Relaxed crystal structures

NaVMoO6 (Cm), relaxed in r2SCAN:
{"group": "Cm", "cell": {"a": 9.442, "b": 3.644, "c": 7.236, "beta": 111.6}, "sites": [["Na", "2a", 0, 0, 0], ["V", "2a", 0.1962, 0, 0.6657], ["Mo", "2a", 0.8254, 0, 0.3857], ["O", "2a", 0.03, 0, 0.6963], ["O", "2a", 0.3188, 0, 0.4657], ["O", "2a", 0.3255, 0, 0.8868], ["O", "2a", 0.6754, 0, 0.1628], ["O", "2a", 0.7067, 0, 0.5871], ["O", "2a", 0.9817, 0, 0.3163]]}

MgWO4 (P2/c), no spin, relaxed in r2SCAN:
{"group": "P2/c", "cell": {"a": 4.684, "b": 5.687, "c": 4.923, "beta": 90.5}, "sites": [["Mg", "2f", 0.5, 0.671, 0.25], ["W", "2e", 0, 0.1826, 0.25], ["O", "4g", 0.216, 0.8925, 0.4366], ["O", "4g", 0.2571, 0.3771, 0.4005]]}

Li5Mo3O8 (R3m), relaxed in r2SCAN:
{"group": "R3m", "cell": {"a": 5.729, "c": 15.113}, "sites": [["Mo", "9b", 0.52, 0.48, 0], ["Li", "3a", 0, 0, -0.0042], ["Li", "3a", 0, 0, 0.4888], ["Li", "9b", 0.5042, 0.4958, 0.5024], ["O", "3a", 0, 0, 0.7637], ["O", "3a", 0, 0, 0.2589], ["O", "9b", 0.495, 0.505, 0.2467], ["O", "9b", 0.5033, 0.4967, 0.7382]]}

AlMoO4 (P-1), relaxed in r2SCAN:
{"group": "P-1", "cell": {"a": 4.501, "b": 5.378, "c": 4.858, "alpha": 91.11, "beta": 92.14, "gamma": 88.28}, "sites": [["Mo", "2i", 0.0163, 0.1437, 0.2211], ["Al", "2i", 0.4936, 0.638, 0.2623], ["O", "2i", 0.2224, 0.8755, 0.4085], ["O", "2i", 0.7386, 0.863, 0.0942], ["O", "2i", 0.2808, 0.3793, 0.409], ["O", "2i", 0.7322, 0.3724, 0.0855]]}

AlTiMoO6 (Cmmm), relaxed in r2SCAN:
{"group": "Cmmm", "cell": {"a": 6.519, "b": 6.408, "c": 8.668}, "sites": [["Al", "2a", 0, 0, 0], ["Al", "2c", 0.5, 0, 0.5], ["Mo", "4k", 0, 0, 0.3441], ["Ti", "4l", 0, 0.5, 0.1624], ["O", "4h", 0.2215, 0, 0.5], ["O", "8o", 0.1932, 0, 0.1666], ["O", "4i", 0, 0.3024, 0], ["O", "8n", 0, 0.2987, 0.3404]]}
